Relaxed crystal structures

YSe2S (Cmcm), relaxed in rev-vdW-DF2:
{"group": "Cmcm", "cell": {"a": 3.845, "b": 23.677, "c": 3.855}, "sites": [["Y", "4c", 0, 0.1759, 0.25], ["Se", "4c", 0, 0.574, 0.25], ["Se", "4c", 0, 0.9261, 0.25], ["S", "4c", 0, 0.2947, 0.25]]}

Ge2SeS (P3m1), relaxed in rev-vdW-DF2:
{"group": "P3m1", "cell": {"a": 3.626, "c": 8.726}, "sites": [["Ge", "1a", 0, 0, 0], ["S", "1b", "1/3", "2/3", 0.152], ["Ge", "1a", 0, 0, 0.4906], ["Se", "1b", "1/3", "2/3", 0.66]]}

Ge2SeS (P21/m), relaxed in rev-vdW-DF2:
{"group": "P2_1/m", "cell": {"a": 8.022, "b": 3.79, "c": 5.758, "beta": 91.03}, "sites": [["Ge", "2e", 0.386, 0.25, 0.8093], ["Ge", "2e", 0.1301, 0.75, 0.3273], ["Se", "2e", 0.1691, 0.75, 0.8787], ["S", "2e", 0.3305, 0.25, 0.385]]}

Ge2SeS (P21/c), relaxed in rev-vdW-DF2:
{"group": "P2_1/c", "cell": {"a": 6.876, "b": 8.069, "c": 6.874, "beta": 113.22}, "sites": [["Ge", "4e", 0.7247, 0.3761, 0.5356], ["Ge", "4e", 0.2034, 0.3787, 0.0355], ["Se", "4e", 0.4308, 0.3363, 0.8128], ["S", "4e", 0.9357, 0.3242, 0.3211]]}

Ge2SeS (Pm), relaxed in rev-vdW-DF2:
{"group": "Pm", "cell": {"a": 4.05, "b": 3.88, "c": 5.618, "beta": 93.33}, "sites": [["Ge", "1a", 0.72, 0, 0.81], ["S", "1a", 0.6549, 0, 0.3636], ["Ge", "1b", 0.2451, 0.5, 0.3341], ["Se", "1b", 0.1769, 0.5, 0.8474]]}

GeAs2S (R3m), relaxed in rev-vdW-DF2:
{"group": "R3m", "cell": {"a": 3.731, "c": 21.842}, "sites": [["Ge", "3a", 0, 0, 0], ["As", "3a", 0, 0, 0.5079], ["As", "3a", 0, 0, 0.2356], ["S", "3a", 0, 0, 0.7229]]}

GeAs2S (P-3m1), relaxed in rev-vdW-DF2:
{"group": "P-3m1", "cell": {"a": 3.686, "c": 15.322}, "sites": [["Ge", "2c", 0, 0, 0.1745], ["As", "2d", "1/3", "2/3", 0.6842], ["As", "2d", "1/3", "2/3", 0.404], ["S", "2d", "1/3", "2/3", 0.0943]]}

Ge2SeS (P21/m), relaxed in rev-vdW-DF2:
{"group": "P2_1/m", "cell": {"a": 9.906, "b": 3.784, "c": 11.49, "beta": 125.53}, "sites": [["Ge", "2e", 0.374, 0.25, 0.5948], ["Ge", "2e", 0.382, 0.25, 0.106], ["Ge", "2e", 0.1248, 0.75, 0.2318], ["Ge", "2e", 0.1184, 0.75, 0.7115], ["Se", "2e", 0.3333, 0.25, 0.8562], ["Se", "2e", 0.1665, 0.75, 0.0272], ["S", "2e", 0.3246, 0.25, 0.3586], ["S", "2e", 0.1744, 0.75, 0.5281]]}

Ge2SeS (Pnma), relaxed in rev-vdW-DF2:
{"group": "Pnma", "cell": {"a": 15.999, "b": 3.894, "c": 5.6}, "sites": [["Ge", "4c", 0.1814, 0.25, 0.7824], ["Ge", "4c", 0.0765, 0.75, 0.2604], ["Se", "4c", 0.067, 0.75, 0.7478], ["S", "4c", 0.1819, 0.25, 0.2403]]}

Ge2SeS (Pm), relaxed in r2SCAN+rVV10:
{"group": "Pm", "cell": {"a": 4.52, "b": 3.694, "c": 5.741, "beta": 111}, "sites": [["Ge", "1a", 0.729, 0, 0.994], ["S", "1a", 0.6371, 0, 0.5509], ["Ge", "1b", 0.2614, 0.5, 0.3932], ["Se", "1b", 0.334, 0.5, 0.9619]]}

Ge2SeS (P21/m), relaxed in r2SCAN+rVV10:
{"group": "P2_1/m", "cell": {"a": 8.292, "b": 3.695, "c": 5.77, "beta": 90.8}, "sites": [["Ge", "2e", 0.3792, 0.25, 0.8245], ["Ge", "2e", 0.1355, 0.75, 0.3421], ["Se", "2e", 0.1734, 0.75, 0.8978], ["S", "2e", 0.3262, 0.25, 0.4036]]}

Sn2SeS (P21/m), relaxed in r2SCAN+rVV10:
{"group": "P2_1/m", "cell": {"a": 8.464, "b": 4.022, "c": 6.061, "beta": 90.44}, "sites": [["Sn", "2e", 0.3906, 0.25, 0.8124], ["Sn", "2e", 0.1246, 0.75, 0.3298], ["Se", "2e", 0.1701, 0.75, 0.8783], ["S", "2e", 0.3298, 0.25, 0.3835]]}

Ge2SeS (Pmn21), relaxed in rev-vdW-DF2:
{"group": "Pmn2_1", "cell": {"a": 3.782, "b": 8.051, "c": 5.754}, "sites": [["Ge", "2a", 0, 0.1221, 0.822], ["S", "2a", 0, 0.0746, 0.3948], ["Ge", "2a", 0, 0.6339, 0.6789], ["Se", "2a", 0, 0.5847, 0.1253]]}

Ge2SeS (P21/m), relaxed in r2SCAN+rVV10:
{"group": "P2_1/m", "cell": {"a": 10.101, "b": 3.702, "c": 11.503, "beta": 124.67}, "sites": [["Ge", "2e", 0.368, 0.25, 0.8485], ["Ge", "2e", 0.3739, 0.25, 0.3584], ["Ge", "2e", 0.1272, 0.75, 0.4906], ["Ge", "2e", 0.1305, 0.75, 0.9745], ["Se", "2e", 0.3365, 0.25, 0.116], ["Se", "2e", 0.1683, 0.75, 0.2877], ["S", "2e", 0.3166, 0.25, 0.6129], ["S", "2e", 0.1783, 0.75, 0.7876]]}
